Relaxed point defects in AgCuHgSnS4 (I-4)

Each is one defect in a periodic cell, named by the atoms that it adds and removes. Nearby atoms may have rearranged, and its site needn't be the most stable one. Unless it was free, the lattice is the bulk crystal's, which may come from another functional.

S in place of one Ag atom (Ag5Cu6Hg6S25Sn6, charge +1), loosely relaxed in r2SCAN:
48
Lattice="2.8686 -8.6058 -5.5708 2.8686 8.6058 -5.5708 8.6058 -2.8686 5.5708" pbc="T T T"
Hg 5.742 -2.806 -8.563
Hg 5.448 3.135 -8.093
S 4.443 -4.364 -6.962
S 7.119 -1.268 -6.971
S 4.354 1.187 -6.918
Cu 5.773 -5.688 -5.685
Ag 8.581 -2.863 -5.66
Ag 2.911 -2.901 -5.58
Cu 5.778 -0.036 -5.606
Ag 2.906 2.836 -5.617
Cu 11.378 0.092 -5.476
S 2.792 -7.875 -5.089
S 12.601 -4.474 -4.375
S 7.071 -4.392 -4.289
S 4.529 -1.433 -4.296
S 10.196 -1.442 -4.311
S 7.003 1.371 -4.305
S 4.515 4.3 -4.309
S 4.504 -6.773 -4.17
Hg 8.217 5.342 -3.068
Sn 11.499 -2.924 -2.874
Sn 5.732 -8.58 -2.806
Hg 8.711 -5.722 -2.797
Sn 5.788 -2.915 -2.835
Hg 2.807 -0.257 -2.778
Hg 8.59 -0.042 -2.839
Sn 5.63 2.736 -2.817
Sn 11.412 2.933 -2.688
S 7.236 -7.336 -1.347
S 4.352 -4.141 -1.277
S 10.051 -4.141 -1.322
S 7.239 -1.649 -1.345
S 4.173 1.492 -1.348
S 9.954 1.538 -1.323
S 7.107 3.973 -1.291
S 1.423 -1.641 -1.203
S 10.298 -9.655 -0.839
Cu 8.679 -2.839 -0.059
Ag 5.77 -0.018 -0.127
Cu 2.913 -2.883 -0.034
Cu 8.489 2.682 0.01
Ag 5.827 -5.743 0.082
S 9.796 -7.083 1.335
S 7.382 -4.16 1.34
S 9.969 -1.547 1.285
S 4.132 -1.434 1.263
S 7.32 1.282 1.39
Sn 8.793 -0.065 2.799

S in place of one Cu atom (Ag6Cu5Hg6S25Sn6, charge +1), loosely relaxed in r2SCAN:
48
Lattice="2.8686 -8.6058 -5.5708 2.8686 8.6058 -5.5708 8.6058 -2.8686 5.5708" pbc="T T T"
Hg 5.787 -2.774 -8.427
S 4.227 1.458 -7.168
S 7.181 -1.193 -7.062
S 4.363 -4.344 -6.895
Ag 8.557 -2.824 -5.767
Cu 5.766 -5.595 -5.617
Ag 8.518 2.626 -5.579
Cu 5.743 5.628 -5.569
Ag 3.015 -2.67 -5.453
S 5.282 0.048 -4.817
S 10.229 -1.426 -4.457
S 4.572 -7.124 -4.389
S 12.75 -4.344 -4.379
S 7.101 -4.322 -4.294
S 4.398 4.274 -4.348
S 6.854 1.144 -4.006
S 4.354 -1.409 -3.617
Hg 2.954 -5.773 -2.973
Sn 5.818 -8.645 -2.935
Sn 11.496 -2.869 -2.932
Sn 5.632 2.951 -2.759
Hg 8.682 -5.722 -2.721
Sn 5.916 -3.073 -2.617
Hg 8.944 -0.361 -2.616
Hg 2.443 0.273 -2.375
S 10.028 -9.843 -1.379
S 7.231 -7.37 -1.39
S 9.915 1.625 -1.392
S 7.223 4.157 -1.4
S 4.267 -4.259 -1.283
S 10.089 -4.079 -1.326
S 1.417 -1.733 -1.256
S 4.265 1.643 -1.253
S 7.273 -1.635 -1.205
Cu 8.673 -8.559 -0.066
Ag 11.37 -0.03 -0.103
Cu 8.567 2.905 -0.058
Ag 5.779 0.039 -0.016
Cu 8.638 -2.946 0.068
S 9.938 -7.148 1.195
S 7.293 -4.379 1.238
S 4.19 -1.524 1.161
S 9.839 -1.439 1.332
S 7.343 1.524 1.268
Sn 8.605 -5.8 2.718
Hg 5.807 -2.837 2.694
Sn 8.612 0.117 2.78
Ag 8.62 -2.812 5.528

Ag in place of one S atom (Ag7Cu6Hg6S23Sn6, charge +1), relaxed in r2SCAN:
48
Lattice="2.8686 -8.6058 -5.5708 2.8686 8.6058 -5.5708 8.6058 -2.8686 5.5708" pbc="T T T"
Hg 5.772 -2.932 -8.332
S 4.227 1.339 -6.9
S 4.317 -4.462 -6.85
S 7.218 -1.165 -6.728
Cu 5.277 -0.396 -5.992
Cu 5.758 -5.719 -5.613
Ag 2.879 8.592 -5.555
Ag 8.613 -2.984 -5.516
Cu 11.503 -0.043 -5.525
Ag 2.889 2.974 -5.379
Ag 7.161 0.964 -4.776
S 4.489 -7.109 -4.274
S 10.185 -1.419 -4.287
S 6.971 -4.374 -4.24
S 12.763 -4.36 -4.224
S 4.381 -1.378 -4.214
S 4.572 4.375 -4.187
Sn 5.958 2.672 -2.977
Sn 5.746 -8.564 -2.788
Hg 8.616 -5.751 -2.767
Hg 2.894 -5.731 -2.803
Sn 11.444 -2.898 -2.802
Sn 5.736 -2.845 -2.81
Hg 2.822 0.133 -2.669
Hg 8.537 5.731 -2.664
Hg 8.786 -0.063 -2.617
S 4.324 1.693 -1.367
S 10.006 -9.867 -1.28
S 4.257 -4.103 -1.291
S 9.955 -4.099 -1.302
S 1.505 -1.596 -1.287
S 7.175 -1.554 -1.302
S 10.035 1.657 -1.26
S 7.159 4.09 -1.327
S 7.229 -7.369 -1.244
Ag 5.972 -5.534 -0.228
Ag 11.418 -5.724 -0.016
Cu 2.89 -2.846 0.038
Cu 8.566 -2.818 -0.005
Ag 5.679 0.054 -0.007
Cu 8.583 2.901 -0.015
S 9.855 -7.213 1.327
S 9.837 -1.446 1.309
S 7.33 1.498 1.311
S 7.345 -4.193 1.372
S 4.14 -1.447 1.351
Sn 8.636 -5.698 2.791
Sn 8.577 0.022 2.796

Ag in place of one S atom (Ag7Cu6Hg6S23Sn6, charge -1), relaxed in r2SCAN:
48
Lattice="2.8686 -8.6058 -5.5708 2.8686 8.6058 -5.5708 8.6058 -2.8686 5.5708" pbc="T T T"
Hg 5.808 -3.009 -8.367
Sn 8.604 -0.004 -8.325
Hg 5.582 2.81 -8.262
S 4.266 -4.456 -6.847
S 7.229 -1.379 -6.839
S 4.272 1.18 -6.766
Cu 5.451 -0.495 -5.871
Ag 14.295 -2.89 -5.559
Cu 5.562 -5.7 -5.453
Cu 11.477 -0.017 -5.486
Ag 2.873 2.982 -5.507
Cu 5.742 5.775 -5.454
Ag 8.674 -2.93 -5.335
S 6.919 -4.377 -4.223
S 12.788 -4.436 -4.205
S 10.274 -1.428 -4.165
S 4.552 4.306 -4.197
S 4.368 -7.149 -4.148
S 4.406 -1.446 -4.122
Hg 8.855 1.049 -3.914
Ag 6.422 0.05 -3.354
Hg 8.684 -5.779 -2.909
Sn 11.495 -2.928 -2.798
Sn 5.816 2.622 -2.823
Sn 5.681 -3.009 -2.654
Sn 11.489 2.924 -2.708
Hg 8.502 5.655 -2.664
Hg 2.767 0.189 -2.6
S 7.321 -7.36 -1.381
S 7.187 -1.585 -1.428
S 9.989 -9.868 -1.29
S 9.932 -4.119 -1.346
S 10.05 1.63 -1.314
S 4.163 -4.223 -1.184
S 1.533 -1.582 -1.247
S 7.141 4.091 -1.245
S 4.129 1.72 -1.143
Ag 6.024 -5.516 -0.206
Ag 5.711 0.022 -0.166
Ag 11.391 -5.68 -0.053
Cu 8.616 -2.747 -0.061
Cu 8.643 2.875 -0.043
S 7.385 1.436 1.226
S 4.176 -1.438 1.349
S 9.882 -1.428 1.297
S 9.879 -7.17 1.359
S 7.433 -4.118 1.375
Sn 8.573 -0.006 2.788

Ag in place of one S atom (Ag7Cu6Hg6S23Sn6, charge -3), loosely relaxed in r2SCAN:
48
Lattice="2.8686 -8.6058 -5.5708 2.8686 8.6058 -5.5708 8.6058 -2.8686 5.5708" pbc="T T T"
Hg 5.6 -2.787 -8.167
S 4.195 1.281 -6.963
S 7.269 -1.253 -6.796
S 4.216 -4.477 -6.742
S 6.871 3.749 -6.233
Cu 5.342 -0.44 -6.146
Ag 2.979 8.445 -5.615
Ag 2.869 -2.646 -5.485
Cu 5.591 -5.68 -5.377
Ag 8.598 -2.986 -5.359
Ag 2.933 2.949 -5.417
Cu 5.725 5.57 -5.411
Ag 6.592 1.555 -5.028
S 10.275 -1.412 -4.356
S 4.571 -1.283 -4.254
S 4.363 -7.192 -4.161
S 12.73 -4.362 -4.249
S 6.826 -4.237 -4.154
S 4.298 4.486 -3.972
Hg 8.573 0.667 -3.439
Hg 8.586 -5.62 -3.074
Sn 11.377 -2.875 -2.864
Sn 5.803 -8.631 -2.831
Hg 3.048 0.091 -2.765
Sn 5.616 2.658 -2.776
Hg 2.881 -5.525 -2.743
Hg 8.5 5.591 -2.723
Sn 5.637 -2.738 -2.309
S 7.46 -7.439 -1.503
S 7.562 -1.299 -1.547
S 9.931 -4.138 -1.367
S 10.089 -9.996 -1.341
S 1.677 -1.691 -1.311
S 10.123 1.639 -1.301
S 7.141 4.069 -1.263
S 4.127 1.619 -1.027
Ag 5.853 -0.088 -0.194
Cu 8.608 -2.7 -0.112
Cu 8.749 -8.683 -0.037
Cu 8.642 2.84 -0.048
Ag 6.231 -5.955 0.091
S 9.901 -7.178 1.274
S 7.473 -4.155 1.319
S 4.192 -1.529 1.25
S 7.397 1.439 1.28
S 9.923 -1.477 1.354
Sn 8.68 -5.692 2.826
Sn 8.627 -0.016 2.799

Ag in place of one S atom (Ag7Cu6Hg6S23Sn6, charge -2, atomic moments summing to 0.8 μB), relaxed in r2SCAN:
48
Lattice="2.8686 -8.6058 -5.5708 2.8686 8.6058 -5.5708 8.6058 -2.8686 5.5708" pbc="T T T"
Hg 5.557 -2.77 -8.18
S 4.207 1.284 -6.952
S 4.234 -4.488 -6.76
S 7.248 -1.257 -6.807
S 6.859 3.786 -6.252
Cu 5.334 -0.43 -6.106
Ag 2.975 8.457 -5.598
Ag 2.911 -2.658 -5.487
Cu 5.668 -5.694 -5.445
Ag 2.91 2.943 -5.449
Cu 5.717 5.569 -5.41
Ag 8.638 -2.921 -5.346
Ag 6.616 1.591 -5.025
S 12.699 -4.344 -4.264
S 10.255 -1.351 -4.298
S 4.419 -7.164 -4.21
S 6.914 -4.278 -4.211
S 4.595 -1.312 -4.213
S 4.26 4.495 -4.002
Hg 8.448 0.593 -3.343
Hg 8.613 -5.661 -3.011
Sn 5.784 -8.63 -2.829
Hg 2.89 -5.553 -2.772
Sn 11.367 -2.864 -2.846
Hg 3.021 0.066 -2.773
Sn 5.653 2.78 -2.809
Hg 8.529 5.631 -2.72
Sn 5.688 -2.863 -2.391
S 7.425 -7.458 -1.458
S 7.496 -1.369 -1.508
S 10.083 -9.981 -1.319
S 9.942 -4.145 -1.342
S 1.667 -1.682 -1.304
S 10.084 1.631 -1.325
S 7.129 4.114 -1.267
S 4.209 1.641 -1.131
Ag 5.82 -0.112 -0.161
Cu 8.61 -2.719 -0.087
Cu 8.616 2.84 -0.072
Cu 8.754 -8.687 -0.007
Ag 6.25 -5.919 0.075
S 9.915 -7.169 1.277
S 7.462 -4.165 1.347
S 4.172 -1.528 1.266
S 7.385 1.429 1.272
S 9.919 -1.483 1.355
Sn 8.683 -5.704 2.835
Sn 8.62 -0.02 2.797

Ag in place of one Sn atom (Ag7Cu6Hg6S24Sn5, charge -3), relaxed in r2SCAN:
48
Lattice="2.8686 -8.6058 -5.5708 2.8686 8.6058 -5.5708 8.6058 -2.8686 5.5708" pbc="T T T"
Hg 5.965 -3.021 -8.526
Sn 8.611 -0.038 -8.349
Hg 5.703 2.858 -8.264
S 4.361 -4.449 -6.888
S 7.119 -1.3 -6.914
S 4.312 1.22 -6.843
Ag 8.632 -2.859 -5.581
Ag 14.328 -2.87 -5.561
Cu 5.737 -0.053 -5.582
Cu 5.691 -5.758 -5.547
Ag 2.859 2.893 -5.538
Ag 8.592 2.883 -5.545
S 6.982 1.385 -4.409
S 4.539 4.298 -4.399
S 6.963 -4.342 -4.278
S 4.441 -1.393 -4.258
S 4.429 -7.133 -4.184
S 12.792 -4.366 -4.188
S 10.232 -1.368 -4.234
Hg 8.614 -5.759 -2.863
Hg 8.45 0.145 -2.943
Sn 11.487 -2.871 -2.815
Sn 5.728 -2.848 -2.799
Sn 11.425 2.874 -2.792
Ag 5.758 2.816 -2.722
Hg 2.966 0.143 -2.647
Hg 8.475 5.605 -2.626
S 1.437 -1.572 -1.379
S 10.016 -9.854 -1.335
S 7.234 -7.34 -1.339
S 4.253 -4.079 -1.308
S 9.983 -4.126 -1.345
S 7.227 -1.597 -1.348
S 9.968 1.588 -1.339
S 4.234 1.594 -1.177
S 7.227 4.115 -1.181
Cu 8.625 -8.598 -0.007
Ag 11.471 -5.735 -0.019
Cu 2.825 -2.806 -0.03
Cu 8.6 -2.848 -0.023
Ag 5.745 -0.004 -0.015
Cu 8.663 2.893 0.028
S 9.869 -7.204 1.326
S 7.34 -4.233 1.296
S 4.142 -1.492 1.321
S 9.864 -1.485 1.301
S 7.398 1.459 1.294
Sn 8.648 -0.001 2.794

Ag in place of one Sn atom (Ag7Cu6Hg6S24Sn5, charge -2, atomic moments summing to 0.9 μB), relaxed in r2SCAN:
48
Lattice="2.8686 -8.6058 -5.5708 2.8686 8.6058 -5.5708 8.6058 -2.8686 5.5708" pbc="T T T"
Hg 5.941 -3.017 -8.498
Sn 8.613 -0.026 -8.344
Hg 5.704 2.868 -8.271
S 4.371 -4.462 -6.883
S 7.13 -1.306 -6.903
S 4.307 1.226 -6.854
Ag 8.648 -2.87 -5.584
Ag 14.327 -2.872 -5.566
Cu 5.752 -0.042 -5.601
Ag 8.593 2.878 -5.558
Cu 5.696 -5.772 -5.541
S 6.965 1.403 -4.405
S 4.536 4.294 -4.387
S 6.972 -4.343 -4.279
S 4.449 -1.385 -4.263
S 4.424 -7.138 -4.183
S 12.79 -4.365 -4.189
S 10.224 -1.369 -4.234
Hg 8.456 0.14 -2.944
Hg 8.607 -5.761 -2.85
Sn 11.47 -2.877 -2.802
Sn 5.738 -2.841 -2.807
Ag 5.749 2.828 -2.752
Sn 11.433 2.875 -2.793
Hg 2.966 0.133 -2.654
Hg 8.49 5.617 -2.64
S 1.444 -1.583 -1.359
S 10.021 -9.858 -1.332
S 7.236 -7.343 -1.321
S 4.264 -4.074 -1.315
S 9.973 -4.131 -1.332
S 7.224 -1.584 -1.347
S 9.961 1.592 -1.333
S 4.24 1.604 -1.194
S 7.234 4.111 -1.201
Cu 8.631 -8.612 -0.006
Ag 11.479 -5.736 -0.024
Cu 2.82 -2.823 -0.021
Cu 8.59 -2.841 -0.023
Ag 5.728 -0.005 -0.017
Ag 11.456 0.036 0.021
Cu 8.66 2.897 0.029
S 9.869 -7.205 1.325
S 7.34 -4.233 1.303
S 4.138 -1.493 1.328
S 9.871 -1.492 1.307
S 7.387 1.456 1.296
Sn 8.646 -0.004 2.791

Cu in place of one S atom (Ag6Cu7Hg6S23Sn6, charge +1), loosely relaxed in r2SCAN:
48
Lattice="2.8686 -8.6058 -5.5708 2.8686 8.6058 -5.5708 8.6058 -2.8686 5.5708" pbc="T T T"
Hg 5.818 -2.946 -8.422
Hg 5.676 2.814 -8.306
S 4.302 -4.413 -6.892
S 7.198 -1.328 -6.887
S 4.284 1.244 -6.824
Cu 5.496 -0.372 -5.838
Cu 5.613 -5.658 -5.516
Ag 8.677 -2.885 -5.482
Ag 2.895 2.943 -5.473
Cu 5.796 5.697 -5.467
Ag 2.865 8.552 -5.543
S 6.996 -4.363 -4.285
S 4.43 -7.126 -4.232
S 12.717 -4.382 -4.237
S 10.227 -1.342 -4.246
S 4.604 4.246 -4.213
S 4.51 -1.26 -4.061
Cu 6.18 0.015 -3.089
Hg 8.698 0.375 -2.985
Sn 5.91 2.587 -2.87
Sn 5.741 -8.592 -2.793
Hg 8.628 -5.788 -2.826
Sn 5.692 -3.012 -2.767
Sn 11.458 -2.876 -2.791
Hg 8.475 5.741 -2.682
Hg 2.604 0.219 -2.563
S 7.176 -1.577 -1.458
S 10.028 -9.898 -1.293
S 7.285 -7.424 -1.288
S 9.913 -4.069 -1.331
S 4.169 1.746 -1.271
S 10.089 1.671 -1.291
S 7.141 4.084 -1.315
S 4.243 -4.226 -1.225
S 1.549 -1.646 -1.232
Ag 6.121 -5.547 -0.284
Ag 5.671 0.033 -0.266
Ag 11.411 -5.656 -0.104
Cu 8.582 2.868 -0.058
Cu 8.552 -2.787 -0.005
Cu 8.726 -8.643 0.071
S 7.303 1.453 1.232
S 9.934 -7.157 1.328
S 4.172 -1.423 1.3
S 9.823 -1.402 1.28
S 7.346 -4.169 1.38
Sn 8.669 -5.667 2.785
Sn 8.541 0.045 2.784

Cu in place of one S atom (Ag6Cu7Hg6S23Sn6, charge -1), relaxed in r2SCAN:
48
Lattice="2.8686 -8.6058 -5.5708 2.8686 8.6058 -5.5708 8.6058 -2.8686 5.5708" pbc="T T T"
Hg 5.865 -3.078 -8.411
Sn 8.621 0.003 -8.329
Hg 5.563 2.822 -8.235
S 7.244 -1.401 -6.885
S 4.256 -4.405 -6.828
S 4.313 1.183 -6.726
Cu 5.616 -0.392 -5.759
Ag 14.31 -2.904 -5.536
Cu 11.522 -0.035 -5.481
Cu 5.754 5.735 -5.458
Cu 5.538 -5.639 -5.413
Ag 8.754 -2.88 -5.375
S 12.801 -4.468 -4.2
S 6.965 -4.337 -4.24
Hg 8.444 0.851 -4.168
S 4.615 4.2 -4.213
S 4.366 -7.134 -4.127
S 10.314 -1.393 -4.126
S 4.512 -1.316 -4.047
Cu 6.244 -0.045 -3.116
Hg 8.725 -5.723 -2.899
Sn 11.549 -2.916 -2.787
Sn 5.804 2.472 -2.767
Sn 5.726 -2.988 -2.662
Sn 11.445 2.88 -2.741
Hg 8.474 5.628 -2.678
Hg 2.673 0.184 -2.542
S 7.214 -1.477 -1.499
S 9.931 1.573 -1.454
S 7.376 -7.377 -1.393
S 10.003 -9.898 -1.297
S 9.943 -4.055 -1.324
S 7.13 4.042 -1.263
S 4.216 -4.216 -1.195
S 1.495 -1.654 -1.245
S 4.054 1.718 -1.098
Ag 6.094 -5.545 -0.24
Ag 5.685 0.04 -0.183
Cu 8.599 -2.679 -0.051
Cu 8.657 2.847 -0.052
Ag 11.423 -5.595 -0.019
Ag 11.429 0.209 -0.006
S 7.375 1.433 1.24
S 9.915 -7.153 1.336
S 4.172 -1.446 1.336
S 9.898 -1.387 1.301
S 7.422 -4.121 1.354
Sn 8.574 0.011 2.809

Cu in place of one S atom (Ag6Cu7Hg6S23Sn6, charge -3), loosely relaxed in r2SCAN:
48
Lattice="2.8686 -8.6058 -5.5708 2.8686 8.6058 -5.5708 8.6058 -2.8686 5.5708" pbc="T T T"
Hg 5.607 -2.739 -8.559
Sn 8.602 -0.018 -8.323
Hg 5.555 2.77 -8.256
S 4.284 -4.456 -6.888
S 7.239 -1.467 -6.901
S 5.01 1.585 -6.136
Cu 5.675 -0.504 -5.716
Cu 11.478 -0.046 -5.581
Cu 5.517 -5.73 -5.481
Ag 2.924 2.951 -5.512
Cu 5.755 5.681 -5.477
Ag 8.577 -3.111 -5.342
Cu 6.709 1.651 -4.813
S 10.162 -1.482 -4.411
S 12.532 -4.346 -4.265
S 4.344 -7.205 -4.183
S 6.831 -4.411 -4.177
S 4.43 -1.455 -4.149
S 4.447 4.437 -4.073
Hg 8.723 0.629 -3.837
Hg 8.773 -5.63 -2.896
Sn 5.721 2.641 -2.757
Hg 2.886 0.109 -2.69
Sn 11.495 2.856 -2.731
Hg 8.484 5.645 -2.677
Sn 5.773 -2.848 -2.625
Sn 11.578 -2.546 -2.623
S 7.36 -7.364 -1.464
S 7.329 -1.477 -1.452
S 10.039 1.493 -1.399
S 10.035 -9.917 -1.316
S 9.945 -4.104 -1.322
S 1.541 -1.648 -1.284
S 4.322 -4.173 -1.197
S 7.163 4.064 -1.248
S 4.114 1.615 -1.078
Ag 11.42 -5.68 -0.058
Cu 8.576 -2.775 -0.071
Ag 5.757 -0.069 -0.12
Cu 8.642 2.759 -0.121
Ag 5.996 -5.731 -0.047
Ag 11.403 5.58 0.047
S 7.37 1.404 1.246
S 9.882 -7.241 1.324
S 4.152 -1.472 1.336
S 9.891 -1.468 1.288
S 7.413 -4.182 1.391
Sn 8.603 -0.025 2.783

Cu in place of one S atom (Ag6Cu7Hg6S23Sn6, charge -2, atomic moments summing to 0.8 μB), loosely relaxed in r2SCAN:
48
Lattice="2.8686 -8.6058 -5.5708 2.8686 8.6058 -5.5708 8.6058 -2.8686 5.5708" pbc="T T T"
Hg 5.55 -2.719 -8.46
Sn 8.61 -0.031 -8.335
Hg 5.62 2.779 -8.245
S 4.31 -4.493 -6.883
S 7.256 -1.477 -6.894
S 4.918 1.559 -6.151
Cu 5.645 -0.519 -5.769
Cu 11.488 -0.063 -5.568
Cu 5.608 -5.772 -5.517
Ag 2.866 2.965 -5.478
Cu 5.764 5.689 -5.48
Ag 8.634 -3.058 -5.295
Cu 6.645 1.609 -4.837
S 12.551 -4.364 -4.312
S 10.134 -1.385 -4.329
S 4.391 -7.2 -4.207
S 6.879 -4.423 -4.196
S 4.438 -1.481 -4.167
S 4.397 4.497 -4.107
Hg 8.598 0.641 -3.656
Hg 8.759 -5.658 -2.835
Sn 5.721 2.8 -2.844
Sn 5.793 -2.869 -2.651
Sn 11.608 -2.596 -2.666
Hg 2.882 0.086 -2.726
Sn 11.52 2.85 -2.734
Hg 8.525 5.663 -2.683
S 7.309 -7.373 -1.395
S 7.332 -1.501 -1.449
S 10.021 1.512 -1.404
S 10.03 -9.913 -1.301
S 9.98 -4.103 -1.318
S 1.552 -1.632 -1.288
S 7.146 4.089 -1.267
S 4.329 -4.177 -1.188
S 4.214 1.642 -1.218
Ag 11.425 -5.718 -0.068
Cu 8.572 -2.814 -0.07
Ag 5.76 -0.068 -0.13
Cu 8.603 2.757 -0.13
Ag 5.978 -5.74 -0.031
Ag 11.42 5.6 0.053
S 9.898 -7.261 1.338
S 4.174 -1.468 1.328
S 9.867 -1.485 1.293
S 7.346 1.41 1.26
S 7.408 -4.211 1.389
Sn 8.594 -0.025 2.779

Cu in place of one Sn atom (Ag6Cu7Hg6S24Sn5, charge -3), relaxed in r2SCAN:
48
Lattice="2.8686 -8.6058 -5.5708 2.8686 8.6058 -5.5708 8.6058 -2.8686 5.5708" pbc="T T T"
Hg 5.924 -2.996 -8.561
Sn 8.614 -0.03 -8.353
Hg 5.746 2.843 -8.315
S 4.354 -4.462 -6.897
S 7.105 -1.252 -6.901
S 4.32 1.255 -6.853
Ag 8.65 -2.908 -5.681
Cu 5.781 -5.752 -5.611
Ag 2.886 -2.862 -5.583
Cu 11.464 -0.002 -5.573
Cu 5.756 0.034 -5.539
Ag 8.546 2.837 -5.461
Ag 2.919 2.937 -5.47
Cu 5.698 5.717 -5.54
S 6.986 -4.331 -4.277
S 4.465 -1.382 -4.254
S 10.193 -1.401 -4.257
S 4.487 -7.129 -4.247
S 12.73 -4.378 -4.246
S 6.861 1.491 -4.227
S 4.636 4.227 -4.223
Hg 8.456 0.146 -2.968
Hg 8.614 -5.747 -2.836
Sn 5.734 -2.853 -2.789
Sn 11.488 -2.863 -2.809
Cu 5.734 2.841 -2.752
Sn 11.451 2.867 -2.78
Hg 2.993 0.139 -2.595
Hg 8.445 5.577 -2.606
S 9.987 -9.873 -1.334
S 7.206 -7.322 -1.315
S 4.266 -4.112 -1.302
S 9.99 -4.113 -1.325
S 1.48 -1.609 -1.339
S 7.217 -1.594 -1.331
S 10.001 1.572 -1.327
S 4.36 1.726 -1.34
S 7.1 3.977 -1.344
Ag 5.687 0.047 -0.064
Cu 8.585 2.879 -0.051
Cu 8.598 -2.836 0
Ag 11.464 5.725 0.006
S 9.871 -7.218 1.316
S 7.352 -4.249 1.314
S 4.148 -1.479 1.311
S 9.879 -1.479 1.322
S 7.37 1.456 1.294
Sn 8.625 -0.008 2.792

Cu in place of one Sn atom (Ag6Cu7Hg6S24Sn5, charge -2, atomic moments summing to 0.9 μB), relaxed in r2SCAN:
48
Lattice="2.8686 -8.6058 -5.5708 2.8686 8.6058 -5.5708 8.6058 -2.8686 5.5708" pbc="T T T"
Hg 5.919 -3.003 -8.532
Sn 8.613 -0.019 -8.346
Hg 5.745 2.854 -8.317
S 4.361 -4.471 -6.899
S 7.108 -1.258 -6.892
S 4.315 1.255 -6.868
Ag 8.659 -2.905 -5.679
Cu 5.774 -5.757 -5.607
Ag 2.889 -2.868 -5.587
Cu 5.757 0.037 -5.551
Cu 11.469 -0.014 -5.572
Ag 8.554 2.842 -5.476
Ag 2.905 2.933 -5.486
Cu 5.712 5.712 -5.532
S 6.995 -4.332 -4.281
S 4.465 -1.381 -4.255
S 4.48 -7.132 -4.243
S 12.742 -4.381 -4.236
S 10.182 -1.394 -4.25
S 6.85 1.508 -4.244
S 4.637 4.216 -4.236
Hg 8.455 0.153 -2.959
Hg 8.605 -5.751 -2.826
Sn 5.742 -2.85 -2.798
Sn 11.472 -2.87 -2.802
Cu 5.73 2.844 -2.76
Sn 11.459 2.87 -2.782
Hg 2.987 0.124 -2.607
Hg 8.464 5.59 -2.623
S 9.992 -9.878 -1.33
S 7.208 -7.326 -1.3
S 4.278 -4.106 -1.311
S 9.983 -4.122 -1.319
S 1.487 -1.62 -1.319
S 7.215 -1.577 -1.335
S 9.993 1.58 -1.321
S 4.35 1.727 -1.345
S 7.114 3.989 -1.35
Ag 5.678 0.044 -0.064
Cu 8.591 -2.83 -0.009
Cu 8.589 2.886 -0.043
Ag 11.466 5.722 0.004
S 9.868 -7.22 1.316
S 7.354 -4.243 1.319
S 4.15 -1.475 1.324
S 9.882 -1.49 1.325
S 7.361 1.456 1.295
Sn 8.621 -0.014 2.786

Hg in place of one S atom (Ag6Cu6Hg7S23Sn6, charge +2), relaxed in r2SCAN:
48
Lattice="2.8686 -8.6058 -5.5708 2.8686 8.6058 -5.5708 8.6058 -2.8686 5.5708" pbc="T T T"
Hg 5.666 -2.894 -8.37
S 4.322 -4.467 -6.865
S 7.2 -1.331 -6.885
S 4.295 1.306 -6.889
Cu 5.459 -0.355 -5.939
Cu 5.676 -5.713 -5.522
Ag 2.868 2.917 -5.478
Cu 5.712 5.722 -5.544
Ag 8.604 -2.887 -5.435
Hg 7.171 1.152 -4.525
S 4.453 -7.144 -4.254
S 12.76 -4.337 -4.289
S 10.269 -1.41 -4.279
S 6.982 -4.366 -4.234
S 4.436 -1.355 -4.232
S 4.482 4.372 -4.235
Sn 5.745 -8.615 -2.816
Hg 8.636 -5.766 -2.788
Hg 2.88 -5.72 -2.801
Sn 11.488 -2.923 -2.783
Sn 5.749 -2.837 -2.803
Hg 2.82 0.079 -2.733
Sn 5.718 2.903 -2.734
Hg 8.573 5.745 -2.74
Hg 8.921 -0.213 -2.516
S 10.007 -9.876 -1.304
S 7.23 -7.401 -1.291
S 4.259 -4.095 -1.303
S 9.964 -4.108 -1.303
S 1.505 -1.614 -1.305
S 7.176 -1.547 -1.277
S 4.207 1.672 -1.271
S 10.015 1.665 -1.274
S 7.173 4.176 -1.258
Ag 6.003 -5.543 -0.308
Cu 8.659 -8.623 0.001
Ag 11.455 -5.711 -0.013
Cu 8.576 -2.828 -0.003
Ag 0.026 -0.008 -0.045
Ag 5.666 0.049 -0.004
Cu 8.57 2.91 -0.018
S 9.874 -7.206 1.305
S 7.336 -4.222 1.343
S 4.134 -1.484 1.307
S 9.847 -1.457 1.307
S 7.338 1.481 1.293
Sn 8.635 -5.715 2.771
Sn 8.582 0.01 2.785

Hg in place of one S atom (Ag6Cu6Hg7S23Sn6, charge +1, atomic moments summing to 0.8 μB), relaxed in r2SCAN:
48
Lattice="2.8686 -8.6058 -5.5708 2.8686 8.6058 -5.5708 8.6058 -2.8686 5.5708" pbc="T T T"
Hg 5.709 -2.981 -8.404
Hg 5.733 2.887 -8.339
S 4.288 -4.456 -6.852
S 7.169 -1.357 -6.918
S 4.282 1.307 -6.859
Cu 5.457 -0.354 -5.93
Cu 5.658 -5.695 -5.517
Ag 2.85 2.936 -5.45
Ag 8.581 -2.868 -5.432
Hg 7.346 1.053 -4.614
S 12.768 -4.366 -4.27
S 10.297 -1.442 -4.268
S 4.505 4.386 -4.272
S 4.434 -7.133 -4.23
S 6.963 -4.354 -4.227
S 4.425 -1.346 -4.225
Sn 5.728 -8.623 -2.812
Hg 8.642 -5.754 -2.812
Sn 11.515 -2.936 -2.775
Sn 5.734 -2.826 -2.797
Sn 5.78 2.811 -2.818
Hg 2.845 0.133 -2.694
Hg 8.52 5.708 -2.68
Hg 8.922 -0.211 -2.538
S 10.004 -9.883 -1.305
S 7.252 -7.405 -1.331
S 4.257 -4.089 -1.291
S 9.956 -4.102 -1.312
S 1.494 -1.592 -1.327
S 7.164 -1.535 -1.278
S 10.005 1.672 -1.28
S 4.197 1.699 -1.246
S 7.136 4.171 -1.237
Ag 6.045 -5.518 -0.334
Cu 8.649 -8.62 0.009
Ag 11.431 -5.692 0.005
Cu 2.86 -2.828 0.009
Cu 8.559 -2.825 -0.014
Ag 0.019 -0.011 -0.021
Ag 5.656 0.075 0.006
Cu 8.563 2.919 -0.014
S 9.863 -7.208 1.317
S 4.148 -1.472 1.316
S 9.836 -1.462 1.305
S 7.348 1.481 1.288
S 7.327 -4.203 1.352
Sn 8.62 -5.706 2.771
Sn 8.577 0.004 2.79
